Relaxed structures from a DFT study of these cases:
- a 2-atom Rh cluster on θ-TaN(0001), with a full layer of NH in the places of the next N
- a single Rh adatom on θ-TaN(0001), with a full layer of NH in the places of the next N
- a 3-atom Rh cluster on θ-TaN(0001), with a full layer of NH in the places of the next N
- a 4-atom Rh cluster on θ-TaN(0001), with a full layer of NH in the places of the next N
- a 5-atom Rh cluster on θ-TaN(0001), with a full layer of NH in the places of the next N
- a 6-atom Rh cluster on θ-TaN(0001), with a full layer of NH in the places of the next N

They can include metastable forms and reference structures, such as a clean host or a free molecule. Learned potentials proposed many of the starting structures, and made any amorphous part.

A slab (H12N48Rh4Ta48), relaxed in PBEsol with the first 36 atoms held:
112
Lattice="10.1499 0 0 -5.0749 8.79 0 0 0 29.4" pbc="T T F"
Ta 0 0 2
Ta 5.075 0 2
Ta 2.537 1.465 2
Ta 7.612 1.465 2
Ta 0 2.93 2
Ta 5.075 2.93 2
Ta -2.538 4.395 2
Ta 2.537 4.395 2
Ta 0 5.86 2
Ta 5.075 5.86 2
Ta -2.538 7.325 2
Ta 2.537 7.325 2
N 3.383 0 3.44
N 8.458 0 3.44
N 0.846 1.465 3.44
N 5.921 1.465 3.44
N -1.692 2.93 3.44
N 3.383 2.93 3.44
N 0.846 4.395 3.44
N 5.921 4.395 3.44
N -1.692 5.86 3.44
N 3.383 5.86 3.44
N -4.229 7.325 3.44
N 0.846 7.325 3.44
Ta 0 0 4.88
Ta 5.075 0 4.88
Ta 2.537 1.465 4.88
Ta 7.612 1.465 4.88
Ta 0 2.93 4.88
Ta 5.075 2.93 4.88
Ta -2.538 4.395 4.88
Ta 2.537 4.395 4.88
Ta 0 5.86 4.88
Ta 5.075 5.86 4.88
Ta -2.538 7.325 4.88
Ta 2.537 7.325 4.88
N 3.382 0.002 6.311
N 0.845 1.465 6.311
N 5.923 1.464 6.308
N -1.689 2.93 6.311
N 3.383 2.93 6.311
N 0.846 4.395 6.311
N 5.923 4.396 6.308
N -1.693 5.861 6.308
N 3.382 5.858 6.311
N 0.845 7.327 6.308
N 5.92 7.323 6.308
N 3.382 8.789 6.308
Ta 5.073 0.004 7.757
Ta 2.535 1.47 7.761
Ta 7.617 1.464 7.757
Ta 0.005 2.93 7.761
Ta 5.077 2.93 7.755
Ta -2.533 4.396 7.757
Ta 2.534 4.39 7.761
Ta -0.001 5.862 7.755
Ta 5.073 5.856 7.757
Ta -2.541 7.329 7.757
Ta 2.534 7.322 7.757
Ta 5.074 8.788 7.755
N 3.374 0.015 9.164
N 0.843 1.46 9.158
N 5.931 1.468 9.156
N -1.674 2.93 9.164
N 3.389 2.93 9.158
N 0.843 4.4 9.158
N 5.931 4.392 9.156
N 3.374 5.845 9.164
N -1.695 5.871 9.156
N 0.838 7.333 9.156
N 5.913 7.317 9.156
N 3.38 8.779 9.156
Ta 5.067 0.01 10.618
Ta 2.535 1.469 10.631
Ta 7.625 1.467 10.618
Ta 0.004 2.93 10.631
Ta 5.112 2.93 10.594
Ta -2.525 4.393 10.618
Ta 2.535 4.391 10.632
Ta 5.066 5.85 10.618
Ta -0.019 5.893 10.594
Ta -2.542 7.337 10.618
Ta 2.533 7.313 10.618
Ta 5.056 8.758 10.594
N 5.929 1.465 11.843
N 5.929 4.395 11.843
N -1.696 5.868 11.843
N 0.841 7.332 11.843
N 5.916 7.318 11.843
N 3.379 8.782 11.843
N 3.383 0 11.858
N 0.822 1.425 11.879
N -1.692 2.93 11.858
N 3.43 2.93 11.878
N 0.822 4.437 11.878
N 3.383 5.86 11.858
H 0.561 0.973 12.772
H 3.954 2.933 12.772
H 0.563 4.89 12.772
H 3.333 0.088 12.882
H 5.955 1.468 12.864
H -1.59 2.93 12.882
H 5.955 4.393 12.864
H 3.332 5.772 12.882
H -1.706 5.891 12.864
H 5.901 7.297 12.864
H 0.826 7.353 12.864
H 3.368 8.759 12.864
Rh 1.692 2.932 13.125
Rh 2.384 1.738 15.173
Rh 0.308 2.933 15.171
Rh 2.382 4.133 15.17

A slab (H12N48Rh4Ta48), relaxed in PBEsol with the first 36 atoms held:
112
Lattice="10.1499 0 0 -5.0749 8.79 0 0 0 29.4" pbc="T T F"
Ta 0 0 2
Ta 5.075 0 2
Ta 2.537 1.465 2
Ta 7.612 1.465 2
Ta 0 2.93 2
Ta 5.075 2.93 2
Ta -2.538 4.395 2
Ta 2.537 4.395 2
Ta 0 5.86 2
Ta 5.075 5.86 2
Ta -2.538 7.325 2
Ta 2.537 7.325 2
N 3.383 0 3.44
N 8.458 0 3.44
N 0.846 1.465 3.44
N 5.921 1.465 3.44
N -1.692 2.93 3.44
N 3.383 2.93 3.44
N 0.846 4.395 3.44
N 5.921 4.395 3.44
N -1.692 5.86 3.44
N 3.383 5.86 3.44
N -4.229 7.325 3.44
N 0.846 7.325 3.44
Ta 0 0 4.88
Ta 5.075 0 4.88
Ta 2.537 1.465 4.88
Ta 7.612 1.465 4.88
Ta 0 2.93 4.88
Ta 5.075 2.93 4.88
Ta -2.538 4.395 4.88
Ta 2.537 4.395 4.88
Ta 0 5.86 4.88
Ta 5.075 5.86 4.88
Ta -2.538 7.325 4.88
Ta 2.537 7.325 4.88
N 3.384 0.002 6.308
N 8.458 0 6.309
N 0.846 1.466 6.309
N 5.921 1.464 6.309
N -1.691 2.929 6.309
N 3.383 2.93 6.309
N 0.844 4.395 6.308
N 5.921 4.394 6.307
N -1.692 5.86 6.309
N 3.382 5.86 6.307
N -4.229 7.326 6.307
N 0.844 7.325 6.308
Ta -0.001 0 7.757
Ta 5.075 0 7.759
Ta 2.537 1.464 7.759
Ta 7.611 1.466 7.76
Ta 0 2.93 7.759
Ta 5.074 2.93 7.757
Ta -2.537 4.395 7.757
Ta 2.537 4.394 7.757
Ta 0.001 5.86 7.759
Ta 5.075 5.86 7.752
Ta -2.537 7.324 7.757
Ta 2.537 7.326 7.756
N 8.458 0 9.157
N 0.845 1.462 9.157
N 5.92 1.468 9.157
N 3.383 2.93 9.157
N 8.456 2.932 9.157
N 0.848 4.396 9.157
N 5.913 4.408 9.165
N -1.692 5.86 9.157
N 3.398 5.86 9.164
N 0.848 7.324 9.157
N 5.913 7.312 9.164
N -1.694 8.789 9.157
Ta 5.075 0 10.614
Ta 10.143 0.002 10.607
Ta 2.537 1.464 10.625
Ta 7.612 1.466 10.625
Ta 0 2.93 10.614
Ta 5.069 2.928 10.608
Ta -2.533 4.399 10.608
Ta 2.538 4.388 10.608
Ta 0.001 5.86 10.625
Ta 5.075 5.86 10.629
Ta -2.533 7.321 10.607
Ta 2.538 7.332 10.607
N 3.388 0.001 11.845
N 0.844 1.469 11.845
N 5.918 1.461 11.846
N -1.687 2.93 11.846
N 3.386 2.935 11.845
N 0.843 4.391 11.845
N -1.698 5.86 11.844
N 0.843 7.329 11.845
N 3.386 8.784 11.844
N 5.935 4.371 11.881
N 3.354 5.86 11.881
N -4.215 7.35 11.881
H 0.826 1.467 12.866
H 5.902 1.464 12.867
H -1.681 2.947 12.866
H 3.446 3.041 12.864
H 6.091 4.108 12.881
H 0.855 4.379 12.866
H -1.818 5.861 12.864
H 3.042 5.865 12.879
H 0.855 7.343 12.866
H -4.057 7.622 12.878
H 3.449 8.676 12.864
H -1.68 8.775 12.866
Rh 5.072 5.864 13.366
Rh 4.374 4.688 15.428
Rh 6.441 5.881 15.427
Rh 4.374 7.075 15.407

A slab (H12N48Rh4Ta48, net moment 2.9 μB), relaxed in PBEsol with the first 36 atoms held:
112
Lattice="10.1499 0 0 -5.0749 8.79 0 0 0 29.4" pbc="T T F"
Ta 0 0 2
Ta 5.075 0 2
Ta 2.537 1.465 2
Ta 7.612 1.465 2
Ta 0 2.93 2
Ta 5.075 2.93 2
Ta -2.538 4.395 2
Ta 2.537 4.395 2
Ta 0 5.86 2
Ta 5.075 5.86 2
Ta -2.538 7.325 2
Ta 2.537 7.325 2
N 3.383 0 3.44
N 8.458 0 3.44
N 0.846 1.465 3.44
N 5.921 1.465 3.44
N -1.692 2.93 3.44
N 3.383 2.93 3.44
N 0.846 4.395 3.44
N 5.921 4.395 3.44
N -1.692 5.86 3.44
N 3.383 5.86 3.44
N -4.229 7.325 3.44
N 0.846 7.325 3.44
Ta 0 0 4.88
Ta 5.075 0 4.88
Ta 2.537 1.465 4.88
Ta 7.612 1.465 4.88
Ta 0 2.93 4.88
Ta 5.075 2.93 4.88
Ta -2.538 4.395 4.88
Ta 2.537 4.395 4.88
Ta 0 5.86 4.88
Ta 5.075 5.86 4.88
Ta -2.538 7.325 4.88
Ta 2.537 7.325 4.88
N 8.458 0.001 6.308
N 0.844 1.465 6.308
N 5.92 1.465 6.308
N -1.69 2.929 6.309
N 3.383 2.931 6.309
N 0.846 4.395 6.311
N 5.921 4.395 6.308
N -1.69 5.86 6.309
N 3.382 5.86 6.31
N -4.229 7.325 6.309
N 0.844 7.324 6.309
N -1.691 8.788 6.308
Ta 5.073 0.002 7.757
Ta 2.537 1.464 7.753
Ta 7.611 1.469 7.757
Ta 0.004 2.929 7.761
Ta 5.074 2.932 7.754
Ta -2.535 4.394 7.756
Ta 2.54 4.396 7.762
Ta 0.003 5.859 7.76
Ta 5.073 5.858 7.757
Ta -2.537 7.321 7.758
Ta 2.535 7.327 7.755
Ta 5.073 8.788 7.756
N 8.45 0.003 9.154
N 0.845 1.457 9.156
N 5.91 1.483 9.166
N -1.685 2.93 9.157
N 3.388 2.936 9.168
N 0.864 4.395 9.172
N 5.919 4.389 9.166
N -1.685 5.855 9.158
N 3.379 5.863 9.159
N 0.847 7.333 9.157
N 5.915 7.315 9.158
N -1.692 8.785 9.152
Ta 5.068 0.008 10.616
Ta 2.533 1.436 10.593
Ta 7.607 1.476 10.614
Ta 0.012 2.923 10.628
Ta 5.072 2.938 10.625
Ta -2.518 4.38 10.608
Ta 2.543 4.423 10.647
Ta 0.01 5.864 10.62
Ta 5.063 5.863 10.611
Ta -2.539 7.312 10.623
Ta 2.521 7.35 10.606
Ta 5.064 8.779 10.613
N 0.843 1.453 11.844
N -1.683 2.922 11.844
N -1.687 5.86 11.846
N -4.225 7.333 11.847
N -1.694 8.779 11.839
N 8.46 0.01 11.855
N 5.933 1.456 11.898
N 3.333 2.876 11.854
N 0.811 4.396 11.863
N 5.952 4.428 11.872
N 3.409 5.873 11.947
N 0.834 7.333 11.853
H 3.199 6.715 12.557
H 2.858 2.729 12.772
H 6.162 4.819 12.807
H 3.385 0.053 12.86
H 8.47 0.092 12.874
H 6.035 1.222 12.909
H 0.844 1.42 12.865
H 8.426 2.944 12.866
H 0.838 4.398 12.891
H -1.663 5.852 12.867
H 0.802 7.327 12.875
H 5.893 7.33 12.868
Rh 4.961 3.075 13.39
Rh 3.364 4.807 13.726
Rh 4.962 2.609 15.658
Rh 3.448 4.313 15.963

A slab (H12N48Rh4Ta48, net moment 11.3 μB), relaxed in r2SCAN+rVV10 with the first 36 atoms held:
112
Lattice="10.1499 0 0 -5.0749 8.79 0 0 0 29.4" pbc="T T F"
Ta 0 0 2
Ta 5.075 0 2
Ta 2.537 1.465 2
Ta 7.612 1.465 2
Ta 0 2.93 2
Ta 5.075 2.93 2
Ta -2.538 4.395 2
Ta 2.537 4.395 2
Ta 0 5.86 2
Ta 5.075 5.86 2
Ta -2.538 7.325 2
Ta 2.537 7.325 2
N 3.383 0 3.44
N 8.458 0 3.44
N 0.846 1.465 3.44
N 5.921 1.465 3.44
N -1.692 2.93 3.44
N 3.383 2.93 3.44
N 0.846 4.395 3.44
N 5.921 4.395 3.44
N -1.692 5.86 3.44
N 3.383 5.86 3.44
N -4.229 7.325 3.44
N 0.846 7.325 3.44
Ta 0 0 4.88
Ta 5.075 0 4.88
Ta 2.537 1.465 4.88
Ta 7.612 1.465 4.88
Ta 0 2.93 4.88
Ta 5.075 2.93 4.88
Ta -2.538 4.395 4.88
Ta 2.537 4.395 4.88
Ta 0 5.86 4.88
Ta 5.075 5.86 4.88
Ta -2.538 7.325 4.88
Ta 2.537 7.325 4.88
N 8.457 -0.001 6.314
N 0.847 1.465 6.312
N 5.919 1.465 6.314
N -1.693 2.931 6.313
N 3.384 2.931 6.316
N 0.847 4.397 6.314
N 5.921 4.395 6.316
N -1.692 5.86 6.317
N 3.384 5.86 6.315
N -4.228 7.323 6.314
N 0.845 7.325 6.315
N -1.692 8.789 6.315
Ta 5.074 0 7.772
Ta 2.539 1.464 7.768
Ta 7.611 1.465 7.765
Ta 0.001 2.932 7.765
Ta 5.075 2.93 7.772
Ta -2.538 4.395 7.771
Ta 2.538 4.395 7.771
Ta 0 5.861 7.772
Ta 5.076 5.858 7.772
Ta -2.538 7.324 7.772
Ta 2.537 7.324 7.768
Ta -5.074 8.788 7.763
N 8.458 0.002 9.16
N 0.841 1.47 9.164
N 5.918 1.46 9.174
N -1.683 2.928 9.165
N 3.383 2.93 9.174
N 0.844 4.391 9.174
N 5.918 4.398 9.178
N -1.692 5.859 9.178
N 3.389 5.86 9.178
N 0.844 7.33 9.178
N 5.917 7.321 9.171
N -1.689 8.789 9.176
Ta 5.071 0.001 10.649
Ta 10.141 0.003 10.628
Ta 2.543 1.475 10.632
Ta 7.624 1.452 10.63
Ta -0.001 2.93 10.63
Ta 5.057 2.927 10.646
Ta -2.529 4.404 10.647
Ta 2.544 4.385 10.643
Ta -0.013 5.864 10.645
Ta -2.532 7.309 10.648
Ta 2.545 7.34 10.635
Ta 5.079 5.85 10.652
N 0.849 1.454 11.832
N 3.382 8.787 11.838
N 3.366 0 11.87
N 5.933 1.472 11.868
N 3.377 2.928 11.871
N 8.444 2.925 11.855
N 0.853 4.403 11.866
N 5.928 4.38 11.874
N -1.691 5.857 11.875
N 3.372 5.867 11.869
N -4.228 7.333 11.865
N 0.857 7.318 11.87
H 3.321 0.018 12.883
H 8.465 0.045 12.883
H 0.794 1.447 12.872
H 6.005 1.488 12.882
H 8.494 2.841 12.898
H 3.355 2.913 12.884
H 0.829 4.364 12.882
H 5.947 4.368 12.888
H -1.697 5.845 12.888
H 3.353 5.9 12.882
H 0.897 7.314 12.884
H -4.304 7.469 12.892
Rh -4.781 8.372 14.919
Rh 8.215 0.184 14.988
Rh 0.882 1.826 14.975
Rh -1.355 2.446 14.977

A slab (H12N48Rh4Ta48, net moment 3.9 μB), relaxed in RPBE with the first 36 atoms held:
112
Lattice="10.1499 0 0 -5.0749 8.79 0 0 0 29.4" pbc="T T F"
Ta 0 0 2
Ta 5.075 0 2
Ta 2.537 1.465 2
Ta 7.612 1.465 2
Ta 0 2.93 2
Ta 5.075 2.93 2
Ta -2.538 4.395 2
Ta 2.537 4.395 2
Ta 0 5.86 2
Ta 5.075 5.86 2
Ta -2.538 7.325 2
Ta 2.537 7.325 2
N 3.383 0 3.44
N 8.458 0 3.44
N 0.846 1.465 3.44
N 5.921 1.465 3.44
N -1.692 2.93 3.44
N 3.383 2.93 3.44
N 0.846 4.395 3.44
N 5.921 4.395 3.44
N -1.692 5.86 3.44
N 3.383 5.86 3.44
N -4.229 7.325 3.44
N 0.846 7.325 3.44
Ta 0 0 4.88
Ta 5.075 0 4.88
Ta 2.537 1.465 4.88
Ta 7.612 1.465 4.88
Ta 0 2.93 4.88
Ta 5.075 2.93 4.88
Ta -2.538 4.395 4.88
Ta 2.537 4.395 4.88
Ta 0 5.86 4.88
Ta 5.075 5.86 4.88
Ta -2.538 7.325 4.88
Ta 2.537 7.325 4.88
N 3.383 0 6.336
N 8.458 0 6.334
N 0.846 1.465 6.334
N 5.92 1.465 6.335
N -1.692 2.93 6.335
N 3.383 2.93 6.336
N 0.846 4.396 6.335
N 5.921 4.395 6.336
N -1.692 5.86 6.336
N 3.383 5.86 6.335
N -4.229 7.324 6.335
N 0.845 7.325 6.336
Ta 0 -0.001 7.812
Ta 5.074 0 7.815
Ta 2.538 1.465 7.814
Ta 7.611 1.465 7.813
Ta 0 2.931 7.813
Ta 5.074 2.93 7.815
Ta -2.538 4.395 7.815
Ta 2.538 4.396 7.815
Ta 0 5.86 7.815
Ta 5.075 5.859 7.815
Ta -2.537 7.324 7.815
Ta 2.537 7.325 7.814
N 3.381 0 9.24
N 8.459 0.001 9.237
N 0.844 1.464 9.237
N 5.92 1.465 9.239
N -1.691 2.929 9.238
N 3.382 2.93 9.24
N 0.846 4.395 9.239
N 5.921 4.394 9.241
N -1.692 5.859 9.241
N 3.385 5.862 9.24
N -4.23 7.326 9.238
N 0.846 7.326 9.24
Ta 0 -0.001 10.72
Ta 5.071 0 10.728
Ta 2.536 1.466 10.725
Ta 7.61 1.465 10.721
Ta 0.001 2.931 10.722
Ta 5.073 2.93 10.729
Ta -2.536 4.392 10.729
Ta 2.539 4.398 10.728
Ta 0.001 5.861 10.729
Ta 5.077 5.859 10.728
Ta -2.538 7.323 10.728
Ta 2.537 7.326 10.725
N 3.38 0 11.982
N 8.458 0.001 11.971
N 0.845 1.465 11.971
N 5.92 1.464 11.98
N -1.689 2.926 11.976
N 3.381 2.931 11.983
N 0.847 4.395 11.98
N 5.922 4.393 11.984
N -1.691 5.858 11.984
N 3.385 5.863 11.982
N -4.229 7.324 11.978
N 0.846 7.328 11.983
H 3.358 0.007 13
H 8.487 0.025 12.996
H 0.809 1.452 12.996
H 5.962 1.458 12.998
H -1.659 2.873 13
H 3.364 2.919 13.001
H 0.831 4.356 12.998
H 5.926 4.396 13.002
H -1.695 5.855 13.002
H 3.39 5.886 12.999
H 0.866 7.336 13.001
H -4.265 7.387 12.999
Rh 8.17 0.095 15.832
Rh 0.89 1.757 15.845
Rh 5.362 8.28 15.8
Rh 8.773 2.363 15.864

A slab (H12N48Rh4Ta48, net moment 0.5 μB), relaxed in r2SCAN+rVV10 with the first 36 atoms held:
112
Lattice="10.1499 0 0 -5.0749 8.79 0 0 0 29.4" pbc="T T F"
Ta 0 0 2
Ta 5.075 0 2
Ta 2.537 1.465 2
Ta 7.612 1.465 2
Ta 0 2.93 2
Ta 5.075 2.93 2
Ta -2.538 4.395 2
Ta 2.537 4.395 2
Ta 0 5.86 2
Ta 5.075 5.86 2
Ta -2.538 7.325 2
Ta 2.537 7.325 2
N 3.383 0 3.44
N 8.458 0 3.44
N 0.846 1.465 3.44
N 5.921 1.465 3.44
N -1.692 2.93 3.44
N 3.383 2.93 3.44
N 0.846 4.395 3.44
N 5.921 4.395 3.44
N -1.692 5.86 3.44
N 3.383 5.86 3.44
N -4.229 7.325 3.44
N 0.846 7.325 3.44
Ta 0 0 4.88
Ta 5.075 0 4.88
Ta 2.537 1.465 4.88
Ta 7.612 1.465 4.88
Ta 0 2.93 4.88
Ta 5.075 2.93 4.88
Ta -2.538 4.395 4.88
Ta 2.537 4.395 4.88
Ta 0 5.86 4.88
Ta 5.075 5.86 4.88
Ta -2.538 7.325 4.88
Ta 2.537 7.325 4.88
N 3.382 0.002 6.317
N 0.846 1.465 6.316
N 5.922 1.464 6.314
N -1.69 2.93 6.317
N 3.383 2.93 6.317
N 0.845 4.395 6.316
N 5.922 4.396 6.314
N -1.693 5.861 6.315
N 3.382 5.859 6.317
N 0.845 7.327 6.315
N 5.92 7.323 6.315
N 3.382 8.789 6.315
Ta 5.074 0.004 7.769
Ta 2.535 1.469 7.772
Ta 7.616 1.464 7.769
Ta 0.004 2.93 7.773
Ta 5.077 2.93 7.766
Ta -2.534 4.396 7.769
Ta 2.535 4.391 7.772
Ta -0.001 5.862 7.766
Ta 5.074 5.856 7.769
Ta -2.541 7.328 7.769
Ta 2.534 7.322 7.769
Ta 5.074 8.788 7.766
N 3.375 0.014 9.182
N 0.844 1.462 9.178
N 5.931 1.469 9.173
N -1.675 2.93 9.183
N 3.387 2.93 9.176
N 0.844 4.398 9.177
N 5.931 4.391 9.173
N 3.375 5.846 9.182
N -1.694 5.87 9.173
N 0.838 7.331 9.173
N 5.913 7.319 9.173
N 3.381 8.78 9.173
Ta 5.069 0.01 10.643
Ta 7.622 1.467 10.642
Ta 5.11 2.93 10.618
Ta -2.527 4.393 10.642
Ta -0.019 5.89 10.619
Ta 5.069 5.85 10.643
Ta -2.541 7.333 10.643
Ta 2.534 7.317 10.643
Ta 5.056 8.76 10.619
Ta 2.536 1.472 10.658
Ta 0.007 2.93 10.658
Ta 2.536 4.388 10.658
N 0.825 1.425 11.906
N 5.925 1.465 11.87
N 3.425 2.93 11.907
N 8.452 2.93 11.882
N 0.825 4.435 11.906
N 5.925 4.395 11.87
N -1.695 5.863 11.87
N 3.384 5.866 11.882
N 0.844 7.328 11.87
N 5.919 7.322 11.87
N -1.691 8.784 11.882
N 3.38 8.787 11.87
H 0.574 0.985 12.795
H 3.942 2.931 12.79
H 0.573 4.876 12.794
H 3.345 0.059 12.897
H 5.951 1.471 12.883
H -1.625 2.93 12.897
H 5.951 4.389 12.883
H 3.345 5.8 12.897
H -1.7 5.884 12.882
H 0.829 7.34 12.883
H 5.903 7.311 12.883
H 3.374 8.767 12.882
Rh 1.691 2.931 13.224
Rh 2.383 1.725 15.261
Rh 0.288 2.931 15.253
Rh 2.381 4.142 15.26

A slab (H12N48Rh4Ta48), relaxed in RPBE with the first 36 atoms held:
112
Lattice="10.1499 0 0 -5.0749 8.79 0 0 0 29.4" pbc="T T F"
Ta 0 0 2
Ta 5.075 0 2
Ta 2.537 1.465 2
Ta 7.612 1.465 2
Ta 0 2.93 2
Ta 5.075 2.93 2
Ta -2.538 4.395 2
Ta 2.537 4.395 2
Ta 0 5.86 2
Ta 5.075 5.86 2
Ta -2.538 7.325 2
Ta 2.537 7.325 2
N 3.383 0 3.44
N 8.458 0 3.44
N 0.846 1.465 3.44
N 5.921 1.465 3.44
N -1.692 2.93 3.44
N 3.383 2.93 3.44
N 0.846 4.395 3.44
N 5.921 4.395 3.44
N -1.692 5.86 3.44
N 3.383 5.86 3.44
N -4.229 7.325 3.44
N 0.846 7.325 3.44
Ta 0 0 4.88
Ta 5.075 0 4.88
Ta 2.537 1.465 4.88
Ta 7.612 1.465 4.88
Ta 0 2.93 4.88
Ta 5.075 2.93 4.88
Ta -2.538 4.395 4.88
Ta 2.537 4.395 4.88
Ta 0 5.86 4.88
Ta 5.075 5.86 4.88
Ta -2.538 7.325 4.88
Ta 2.537 7.325 4.88
N 3.382 0.002 6.338
N 0.846 1.465 6.338
N 5.922 1.465 6.336
N -1.69 2.93 6.338
N 3.383 2.93 6.338
N 0.846 4.395 6.338
N 5.922 4.395 6.336
N -1.693 5.861 6.336
N 3.382 5.858 6.338
N 0.845 7.326 6.336
N 5.92 7.324 6.336
N 3.382 8.789 6.336
Ta 5.073 0.003 7.813
Ta 10.149 -0.001 7.812
Ta 2.535 1.469 7.818
Ta 7.616 1.465 7.813
Ta 0.004 2.93 7.818
Ta 5.076 2.93 7.812
Ta -2.534 4.395 7.813
Ta 2.535 4.391 7.818
Ta -0.001 5.861 7.812
Ta 5.073 5.857 7.813
Ta -2.54 7.328 7.813
Ta 2.535 7.322 7.813
N 3.375 0.015 9.246
N 0.844 1.462 9.245
N 5.928 1.468 9.238
N -1.675 2.93 9.246
N 3.386 2.93 9.245
N 0.844 4.398 9.245
N 5.928 4.392 9.238
N 3.375 5.845 9.246
N -1.693 5.867 9.238
N 0.84 7.33 9.238
N 5.914 7.32 9.238
N 3.382 8.782 9.238
Ta 5.069 0.009 10.727
Ta 2.536 1.467 10.75
Ta 7.622 1.465 10.727
Ta 0.002 2.93 10.75
Ta 5.101 2.93 10.709
Ta -2.527 4.395 10.727
Ta 2.536 4.393 10.749
Ta -0.013 5.883 10.709
Ta 5.07 5.851 10.727
Ta -2.543 7.334 10.727
Ta 2.532 7.316 10.727
Ta 5.062 8.767 10.709
N 0.834 1.444 12.034
N 5.925 1.465 11.98
N 3.407 2.93 12.034
N 8.448 2.93 11.991
N 0.834 4.415 12.034
N 5.925 4.395 11.98
N -1.694 5.864 11.98
N 3.388 5.869 11.991
N 0.843 7.329 11.98
N 5.918 7.321 11.98
N -1.687 8.781 11.991
N 3.381 8.786 11.98
H 0.576 0.998 12.922
H 3.923 2.931 12.921
H 0.576 4.863 12.921
H 3.361 0.039 13.011
H 5.952 1.463 12.997
H -1.647 2.93 13.011
H 5.952 4.397 12.997
H 3.361 5.821 13.011
H -1.71 5.886 12.998
H 5.907 7.297 12.997
H 0.832 7.354 12.998
H 3.365 8.764 12.997
Rh 1.691 2.93 13.477
Rh 2.397 1.715 15.571
Rh 0.285 2.928 15.57
Rh 2.392 4.15 15.57

A slab (H12N48Rh5Ta48, net moment 3.3 μB), relaxed in PBEsol with the first 36 atoms held:
113
Lattice="10.1499 0 0 -5.0749 8.79 0 0 0 29.4" pbc="T T F"
Ta 0 0 2
Ta 5.075 0 2
Ta 2.537 1.465 2
Ta 7.612 1.465 2
Ta 0 2.93 2
Ta 5.075 2.93 2
Ta -2.538 4.395 2
Ta 2.537 4.395 2
Ta 0 5.86 2
Ta 5.075 5.86 2
Ta -2.538 7.325 2
Ta 2.537 7.325 2
N 3.383 0 3.44
N 8.458 0 3.44
N 0.846 1.465 3.44
N 5.921 1.465 3.44
N -1.692 2.93 3.44
N 3.383 2.93 3.44
N 0.846 4.395 3.44
N 5.921 4.395 3.44
N -1.692 5.86 3.44
N 3.383 5.86 3.44
N -4.229 7.325 3.44
N 0.846 7.325 3.44
Ta 0 0 4.88
Ta 5.075 0 4.88
Ta 2.537 1.465 4.88
Ta 7.612 1.465 4.88
Ta 0 2.93 4.88
Ta 5.075 2.93 4.88
Ta -2.538 4.395 4.88
Ta 2.537 4.395 4.88
Ta 0 5.86 4.88
Ta 5.075 5.86 4.88
Ta -2.538 7.325 4.88
Ta 2.537 7.325 4.88
N 3.381 0 6.308
N 8.458 -0.001 6.309
N 0.846 1.464 6.308
N 5.921 1.467 6.308
N -1.692 2.93 6.309
N 3.383 2.93 6.309
N 0.845 4.394 6.309
N 5.922 4.395 6.308
N -1.692 5.86 6.31
N 3.384 5.86 6.309
N -4.229 7.325 6.309
N 0.846 7.324 6.308
Ta 5.077 0 7.75
Ta 2.536 1.468 7.757
Ta 7.612 1.462 7.757
Ta 0 2.928 7.757
Ta 5.075 2.934 7.758
Ta -2.535 4.394 7.758
Ta 2.536 4.398 7.758
Ta 0.003 5.858 7.756
Ta 5.078 5.862 7.757
Ta -2.533 7.325 7.758
Ta 2.537 7.323 7.756
Ta 5.075 8.787 7.759
N 3.389 0.008 9.149
N 0.84 1.465 9.159
N 5.918 1.465 9.152
N 3.378 2.94 9.159
N 8.46 2.917 9.16
N 0.84 4.394 9.163
N 5.926 4.396 9.157
N -1.675 5.858 9.169
N 3.378 5.868 9.164
N -4.222 7.328 9.159
N 0.85 7.319 9.165
N 3.375 8.776 9.169
Ta 5.059 0.029 10.594
Ta 2.531 1.477 10.619
Ta 7.607 1.456 10.616
Ta -0.012 2.914 10.614
Ta 5.072 2.939 10.62
Ta -2.531 4.386 10.619
Ta 2.536 4.398 10.611
Ta -0.004 5.844 10.633
Ta 5.096 5.865 10.609
Ta -2.524 7.331 10.619
Ta 2.537 7.314 10.637
Ta 5.077 8.782 10.617
N 3.374 0.011 11.846
N 5.916 1.468 11.848
N 5.928 4.392 11.845
N -4.21 7.328 11.84
N 0.848 1.464 11.854
N 3.387 2.932 11.851
N 8.451 2.921 11.853
N 0.88 4.401 11.924
N 3.45 5.838 11.881
N -1.736 5.856 11.863
N 0.801 7.334 11.871
N 3.417 8.787 11.906
H 0.516 8.078 12.577
H 0.742 3.783 12.745
H 3.443 5.4 12.836
H 8.421 0.433 12.858
H 0.847 1.401 12.874
H 5.914 1.441 12.877
H 3.377 2.925 12.873
H 8.417 2.95 12.875
H 5.93 4.411 12.866
H -1.787 5.898 12.891
H 5.901 7.321 12.862
H -1.664 8.782 12.872
Rh 0.662 5.985 13.423
Rh 2.803 7.258 13.466
Rh -0.029 7.351 15.266
Rh 2.006 8.526 15.317
Rh 2.052 5.987 15.484
